Relaxed structures from a DFT study of a regular Si-Si bond near the interface of SiO2 on Si(001) (model 2)

They can include metastable forms and reference structures, such as a clean host or a free molecule. Learned potentials proposed many of the starting structures, and made any amorphous part.

A periodic cell (H12O168Si334), relaxed in HSE06:
514
Lattice="12.1738 12.1738 0 -12.1738 12.1738 0 0.0833 -0.0539 29.9199" pbc="T T T"
H -0.074 8.159 0.073
H -0.074 20.333 0.073
Si -3.126 6.941 0.231
Si -3.126 19.114 0.231
Si -5.144 10.743 0.553
Si 7.029 10.743 0.553
Si 4.106 5.251 0.686
O -4.338 7.922 0.692
O 7.836 7.923 0.692
Si 4.105 17.424 0.685
Si -11.243 12.576 0.839
Si 0.931 12.576 0.839
O -3.576 5.568 0.955
O -3.576 17.742 0.955
Si -2.122 3.006 1.113
O 3.89 6.799 1.089
Si -1.029 7.746 1.113
Si -2.122 15.18 1.113
O 3.89 18.973 1.089
Si -1.029 19.92 1.113
Si 0.011 4.095 1.239
O -10.13 11.425 1.172
O 2.043 11.425 1.172
H -8.646 13.396 1.168
H 3.527 13.396 1.168
Si -7.26 13.926 1.245
Si 4.914 13.926 1.245
Si 0.012 16.269 1.239
Si -1.263 11.636 1.285
Si 10.911 11.636 1.286
O 2.986 9.098 1.908
O 2.986 21.271 1.908
Si -4.863 8.842 1.961
Si 7.311 8.842 1.961
Si -6.02 12.221 2.229
Si 6.154 12.221 2.229
Si 1.128 2.334 2.309
Si -3.44 4.588 2.257
Si 1.128 14.508 2.309
Si -3.44 16.762 2.257
Si 3.544 7.652 2.435
Si -7.433 15.93 2.382
Si 4.74 15.93 2.382
Si 3.543 19.825 2.435
Si -0.129 6.065 2.484
Si -1.182 9.647 2.486
Si -9.66 10.56 2.474
Si 2.514 10.56 2.474
Si -2.251 13.32 2.501
Si 9.922 13.32 2.501
Si -0.129 18.239 2.484
Si -1.182 21.821 2.486
Si -6.586 8.005 3.526
Si 5.588 8.005 3.526
Si -3.145 9.187 3.636
Si 9.029 9.187 3.636
Si -7.817 11.494 3.626
Si 4.357 11.493 3.626
Si -5.437 16.442 3.552
Si 6.737 16.442 3.552
Si 2.957 3.002 3.686
Si 1.792 6.674 3.715
Si -4.242 12.831 3.651
Si 7.932 12.831 3.651
Si 2.956 15.176 3.686
Si 1.792 18.848 3.715
Si -1.903 5.457 3.841
Si 0.636 10.217 3.843
Si -1.903 17.63 3.841
Si 0.636 22.391 3.843
Si -0.526 1.812 3.887
Si -0.526 13.986 3.887
Si -6.044 6.124 4.906
Si 6.13 6.124 4.906
Si -7.235 9.716 5.031
Si 4.939 9.716 5.031
Si -3.682 10.992 5.03
Si 8.492 10.992 5.03
Si -8.495 13.336 4.981
Si 3.679 13.336 4.981
Si -4.866 14.648 5.002
Si 7.308 14.648 5.002
Si 2.39 4.834 5.056
Si -2.538 7.35 5.057
Si 0.048 12.103 5.137
Si 2.39 17.008 5.056
Si -2.538 19.524 5.057
Si 0.048 24.277 5.137
Si -1.202 3.653 5.17
Si 1.222 8.425 5.179
Si -1.202 15.827 5.17
Si 1.222 20.599 5.18
Si 4.29 5.476 6.311
Si 4.29 17.65 6.311
Si -4.32 6.701 6.413
Si -0.675 7.884 6.44
Si -9.07 9.091 6.411
Si 3.104 9.091 6.411
Si -5.469 10.359 6.415
Si 6.705 10.359 6.415
Si -1.837 11.536 6.41
Si 10.336 11.536 6.41
Si -10.279 12.734 6.42
Si 1.895 12.734 6.42
Si -6.687 14.001 6.356
Si 5.486 14.001 6.356
Si -3.062 15.204 6.433
Si 9.111 15.204 6.433
Si -4.32 18.874 6.413
Si -0.675 20.058 6.44
Si 0.619 4.268 6.493
Si 0.619 16.442 6.493
Si 3.681 7.267 7.747
Si -6.078 12.185 7.743
Si 6.095 12.185 7.743
Si -7.292 15.831 7.718
Si 4.882 15.831 7.718
Si 3.681 19.441 7.747
Si 1.253 2.395 7.772
Si -3.673 4.87 7.768
Si -0.031 6.086 7.821
Si -4.896 8.528 7.773
Si 7.278 8.528 7.773
Si -1.236 9.725 7.785
Si -9.691 10.918 7.776
Si 2.483 10.918 7.776
Si -2.434 13.364 7.764
Si 9.74 13.364 7.764
Si 1.253 14.568 7.772
Si -3.673 17.044 7.768
Si -0.031 18.26 7.821
Si -1.236 21.899 7.785
Si -0.587 1.774 9.116
Si 3.069 3.035 9.115
Si 1.834 6.712 9.12
Si -6.71 7.914 9.133
Si 5.464 7.914 9.133
Si -3.065 9.116 9.125
Si 9.108 9.116 9.125
Si 0.622 10.33 9.113
Si -7.882 11.57 9.12
Si 4.292 11.57 9.12
Si -4.252 12.755 9.111
Si 7.922 12.755 9.111
Si -0.587 13.948 9.116
Si 3.069 15.208 9.115
Si -5.486 16.42 9.125
Si 6.688 16.42 9.125
Si 1.834 18.886 9.12
Si 0.622 22.504 9.113
Si -1.855 5.458 9.155
Si -1.855 17.632 9.155
Si -1.228 3.595 10.457
Si 2.443 4.872 10.451
Si -6.074 6.096 10.472
Si 6.1 6.096 10.472
Si -2.447 7.314 10.487
Si 1.227 8.533 10.502
Si -7.303 9.755 10.486
Si 4.87 9.755 10.486
Si -3.646 10.943 10.486
Si 8.528 10.943 10.486
Si 0.022 12.13 10.506
Si -8.505 13.375 10.489
Si 3.669 13.375 10.489
Si -4.884 14.56 10.461
Si 7.29 14.56 10.461
Si -1.228 15.769 10.457
Si 2.443 17.045 10.451
Si -2.447 19.487 10.487
Si 1.227 20.707 10.502
Si 0.022 24.304 10.506
Si 0.603 4.247 11.778
Si 4.275 5.479 11.809
Si -4.263 6.727 11.846
Si -0.628 7.936 11.846
Si -5.478 10.367 11.834
Si 6.696 10.367 11.834
Si -3.054 15.129 11.804
Si 9.12 15.129 11.804
Si 0.602 16.421 11.778
Si 4.275 17.653 11.809
Si -4.263 18.9 11.846
Si -0.628 20.11 11.846
Si -9.129 9.186 11.859
Si 3.045 9.186 11.859
Si -1.809 11.498 11.863
Si 10.365 11.498 11.863
Si -10.314 12.736 11.867
Si 1.86 12.736 11.867
Si -6.687 13.961 11.86
Si 5.487 13.96 11.86
Si 1.248 2.439 13.125
Si -3.671 4.818 13.077
Si -0.05 6.066 13.116
Si 3.69 7.334 13.128
Si 1.248 14.613 13.125
Si -3.671 16.992 13.077
Si -0.05 18.24 13.116
Si 3.69 19.508 13.128
Si -4.822 8.6 13.206
Si 7.352 8.6 13.206
Si -2.462 13.304 13.198
Si 9.712 13.304 13.198
Si -7.267 15.828 13.162
Si 4.906 15.828 13.162
Si -1.19 9.719 13.313
Si -9.742 10.942 13.338
Si 2.432 10.942 13.338
Si -6.14 12.122 13.255
Si 6.034 12.122 13.255
Si -1.19 21.893 13.313
Si -0.575 1.79 14.432
Si -1.9 5.417 14.447
Si 1.802 6.738 14.359
Si -0.575 13.964 14.432
Si -1.9 17.591 14.446
Si 1.802 18.912 14.359
Si 3.083 3.035 14.478
Si -6.655 7.959 14.494
Si 5.519 7.959 14.494
Si 3.083 15.209 14.478
Si -5.428 16.433 14.512
Si 6.746 16.433 14.512
Si -4.3 12.685 14.584
Si 7.873 12.685 14.584
Si -3.038 9.164 14.687
Si 9.135 9.164 14.687
Si -7.907 11.496 14.739
Si 4.267 11.496 14.739
Si 0.603 10.344 14.755
Si 0.603 22.518 14.755
Si 2.546 4.981 15.663
Si 2.546 17.154 15.663
Si -1.202 3.592 15.759
Si -5.814 6.2 15.787
Si -2.771 7.107 15.841
Si -4.773 14.607 15.835
Si 7.401 14.607 15.835
Si -1.202 15.765 15.76
Si -5.814 18.374 15.787
Si -2.771 19.281 15.841
Si -8.51 13.457 15.94
Si 3.664 13.457 15.94
Si -0.021 0.145 15.998
Si 1.16 8.343 15.955
Si -0.021 12.319 15.998
Si 1.16 20.517 15.955
Si -7.313 9.564 16.101
Si 4.861 9.564 16.101
Si -3.685 10.98 16.141
Si 8.489 10.98 16.141
O -4.302 6.652 16.405
O -4.302 18.825 16.405
Si 0.614 4.482 16.919
Si 0.614 16.656 16.919
Si 4.23 6.032 16.992
Si 4.229 18.206 16.992
Si -0.691 7.281 17.101
Si -0.691 19.454 17.101
Si -2.068 12.444 17.224
Si 10.106 12.444 17.224
Si -6.613 14.158 17.175
Si 5.561 14.159 17.175
Si -2.823 14.768 17.166
Si 9.351 14.768 17.166
Si 3.211 8.212 17.267
Si -10.382 13.098 17.325
Si 1.792 13.098 17.325
Si 3.211 20.386 17.267
Si -5.429 9.963 17.53
Si 6.745 9.963 17.53
O -0.057 5.846 17.559
O -0.057 18.02 17.559
O -6.857 15.513 18.038
O 5.317 15.513 18.038
H -10.013 11.975 18.221
H 2.161 11.975 18.221
O -6.172 13.023 18.239
O 6.002 13.023 18.239
Si 1.465 3.014 18.488
O -0.846 8.061 18.507
Si 1.466 15.188 18.488
O -0.846 20.235 18.506
O -3.048 3.355 18.627
O -3.048 15.529 18.627
Si 4.276 4.407 18.664
Si 4.277 16.581 18.664
O 2.996 8.493 18.876
O 2.996 20.666 18.876
O 2.9 3.615 18.997
Si -6.157 11.612 19.008
Si 6.017 11.612 19.007
O 2.9 15.789 18.997
O -2.235 10.16 19.146
O 9.939 10.16 19.147
Si -4.89 8.405 19.342
Si 7.283 8.405 19.342
O -3.339 7.862 19.416
Si -1.673 11.656 19.383
Si 10.501 11.656 19.383
O -3.339 20.036 19.416
O -5.914 7.136 19.492
O 6.26 7.136 19.492
Si -1.922 8.638 19.535
Si -1.922 20.812 19.535
O -7.639 11.37 19.623
O 4.535 11.369 19.623
O 0.497 2.957 19.785
O -0.107 11.7 19.845
O 0.498 15.131 19.785
O -0.107 23.874 19.845
O 4.885 4.941 20.061
O 4.885 17.115 20.061
O -5.107 11.703 20.241
O 7.067 11.703 20.241
Si -3.263 15.377 20.229
Si 8.911 15.378 20.229
Si 2.941 8.31 20.485
O -4.269 14.151 20.506
O 7.905 14.151 20.506
Si 2.941 20.485 20.485
Si 5.388 6.361 20.636
H -5.11 9.226 20.554
H 7.064 9.226 20.554
O -2.526 12.234 20.632
O 9.648 12.234 20.632
Si 5.388 18.535 20.636
O -9.842 12.191 20.798
O 2.332 12.19 20.797
O -1.844 2.886 20.924
O 1.447 7.892 20.938
O -1.844 15.059 20.924
O 1.447 20.066 20.938
O -3.916 4.491 20.969
O 4.077 7.256 20.983
O -1.189 8.649 20.962
Si -8.519 11.26 20.967
Si 3.655 11.259 20.968
Si -4.048 12.636 21.013
Si 8.126 12.636 21.013
O -3.916 16.665 20.969
O 4.077 19.431 20.983
O -1.189 20.823 20.962
Si -0.264 2.766 21.184
O -8.934 9.724 21.187
O 3.24 9.723 21.188
Si -11.419 12.111 21.165
Si 0.755 12.111 21.165
Si -0.264 14.939 21.184
Si 0.03 7.904 21.719
Si 0.03 20.078 21.719
O 0.187 1.326 21.754
O -0.458 6.373 21.821
O 0.187 13.5 21.753
O -0.458 18.547 21.821
O -5.855 5.985 21.914
O -5.855 18.158 21.914
O -7.632 11.696 22.234
O 4.542 11.695 22.234
O 0.118 3.855 22.294
O 0.632 10.992 22.293
O 0.117 16.029 22.294
Si -4.824 16.955 22.293
Si 7.35 16.955 22.293
O 0.632 23.166 22.293
H -4.228 12.5 22.459
H 7.945 12.5 22.459
O -5.581 15.588 22.742
O 6.593 15.588 22.742
Si -0.169 5.284 22.962
Si -0.169 17.458 22.962
O 0.124 8.638 23.168
O 0.124 20.812 23.168
O -3.922 5.215 23.572
Si 0.05 10.21 23.56
O -3.921 17.388 23.572
Si 0.05 22.384 23.56
O 1.143 5.776 23.738
O -7.19 13.734 23.733
O 4.984 13.734 23.733
O 1.143 17.95 23.738
O -1.461 10.738 23.808
O 10.712 10.738 23.808
Si -7.568 12.172 23.769
Si 4.606 12.172 23.769
O -1.365 5.295 24.029
O -1.365 17.469 24.029
Si -6.061 14.816 24.083
Si 6.113 14.816 24.083
O -9.014 11.919 24.443
O 3.16 11.919 24.443
Si -2.757 4.791 24.622
O -6.452 11.386 24.615
O 5.722 11.386 24.615
Si -2.757 16.965 24.622
O -2.63 3.181 24.754
O -3.964 10.625 24.792
O 8.209 10.625 24.792
O -4.845 14.043 24.836
O 7.329 14.043 24.836
O -2.629 15.355 24.754
O 0.977 10.497 24.86
O 0.977 22.67 24.86
O 3.225 5.227 25.035
O 5.602 6.349 24.964
O -5.851 8.871 24.971
O 6.323 8.871 24.971
Si -2.448 11.093 25.037
Si 9.725 11.093 25.037
O 3.225 17.401 25.035
O 5.602 18.523 24.964
O -6.71 15.913 25.06
O 5.463 15.913 25.06
Si 1.642 5.403 25.211
O -2.522 12.71 25.226
O 9.652 12.71 25.226
Si 1.642 17.577 25.211
Si -5.448 10.384 25.359
Si 6.726 10.384 25.359
Si 4.736 5.093 25.5
Si -9.788 10.984 25.499
Si 2.386 10.984 25.499
Si -3.344 14.089 25.453
Si 8.83 14.089 25.453
Si 4.736 17.267 25.5
O 0.97 3.981 25.64
O 0.971 16.154 25.64
Si -6.139 7.594 25.896
Si 6.035 7.594 25.896
O -8.871 9.715 25.902
O 3.302 9.715 25.902
O -2.995 5.468 26.076
O -2.995 17.642 26.076
O 1.264 6.622 26.212
O -1.864 10.192 26.242
O 10.31 10.192 26.242
O 1.264 18.795 26.212
O -9.272 14.621 26.573
O 2.902 14.62 26.573
Si 1.374 2.912 26.794
O -4.818 7.237 26.751
O 7.355 7.236 26.751
Si 1.374 15.086 26.794
O 0.442 1.564 26.855
O -7.34 7.899 26.93
O 4.834 7.899 26.93
O -10.042 11.762 26.887
O 2.132 11.762 26.887
O 0.442 13.738 26.855
O -5.517 10.544 26.987
O 6.657 10.544 26.987
O -3.405 14.384 27.037
O 8.769 14.384 27.037
O 4.736 5.141 27.114
O 4.736 17.315 27.115
H -8.557 14.81 27.185
H 3.617 14.811 27.186
Si -3.912 6.018 27.291
Si -8.453 8.994 27.296
Si 3.721 8.994 27.297
Si -3.912 18.192 27.292
O -0.161 8.508 27.513
O -0.161 20.682 27.513
Si 1.081 7.433 27.601
Si -1.05 9.879 27.588
Si 1.081 19.606 27.601
Si -1.05 22.053 27.588
Si -11.278 12.406 27.692
Si 0.896 12.406 27.692
O -4.876 16.974 27.774
O 7.297 16.974 27.774
O 2.416 8.295 27.939
O -0.171 11.21 27.873
O 2.416 20.468 27.939
O -0.171 23.384 27.873
O -6.756 15.079 28.101
O 5.418 15.079 28.101
O 1.159 3.696 28.173
O 1.158 15.87 28.173
Si -6.411 16.669 28.161
Si 5.763 16.669 28.161
O -7.754 10.035 28.334
O 4.42 10.036 28.333
O -6.69 12.455 28.293
O 5.484 12.455 28.293
Si -6.348 10.859 28.37
Si 5.826 10.859 28.37
O -3.044 6.58 28.543
O -2.886 12.329 28.532
O 9.288 12.329 28.532
O -3.044 18.754 28.543
Si -3.307 13.89 28.554
Si 8.867 13.89 28.554
O 0.908 6.282 28.745
O 0.908 18.456 28.745
O -2.171 9.791 28.777
O -2.171 21.965 28.777
Si -6.325 13.835 29.059
Si 5.849 13.835 29.059
O -10.903 12.903 29.189
O 1.271 12.903 29.189
Si 1.3 4.797 29.321
O -4.732 13.977 29.302
O 7.442 13.977 29.302
Si 1.3 16.97 29.321
O -2.323 2.652 29.426
O -2.323 14.826 29.426
Si -2.78 11.091 29.608
Si 9.394 11.091 29.608
O -6.701 17.29 29.613
O 5.473 17.29 29.613
O 2.86 4.744 29.8
O 2.86 16.917 29.799
